Relaxed crystal structures

Sr4PdBi8 (Pmm2), relaxed in r2SCAN+rVV10:
{"group": "Pmm2", "cell": {"a": 4.68, "b": 4.893, "c": 18.135}, "sites": [["Sr", "1a", 0, 0, 0], ["Sr", "1b", 0, 0.5, 0.4845], ["Sr", "1c", 0.5, 0, 0.1969], ["Sr", "1d", 0.5, 0.5, 0.6979], ["Pd", "1a", 0, 0, 0.7783], ["Bi", "1a", 0, 0, 0.3473], ["Bi", "1a", 0, 0, 0.6284], ["Bi", "1b", 0, 0.5, 0.1577], ["Bi", "1b", 0, 0.5, 0.8558], ["Bi", "1c", 0.5, 0, 0.5123], ["Bi", "1c", 0.5, 0, 0.8547], ["Bi", "1d", 0.5, 0.5, 0.0387], ["Bi", "1d", 0.5, 0.5, 0.3335]]}

PdPtBi2 (P-3m1), relaxed in r2SCAN+rVV10:
{"group": "P-3m1", "cell": {"a": 4.305, "c": 5.604}, "sites": [["Pd", "1a", 0, 0, 0], ["Pt", "1b", 0, 0, 0.5], ["Bi", "2d", "1/3", "2/3", 0.2549]]}

Ce4Pd3Bi8 (P-4m2), relaxed in r2SCAN+rVV10:
{"group": "P-4m2", "cell": {"a": 4.606, "c": 19.39}, "sites": [["Ce", "2g", 0, 0.5, 0.1183], ["Ce", "2g", 0, 0.5, 0.6117], ["Pd", "1a", 0, 0, 0], ["Pd", "1b", 0.5, 0.5, 0], ["Pd", "1c", 0.5, 0.5, 0.5], ["Bi", "2e", 0, 0, 0.2525], ["Bi", "2f", 0.5, 0.5, 0.2531], ["Bi", "2g", 0, 0.5, 0.4241], ["Bi", "2g", 0, 0.5, 0.9179]]}
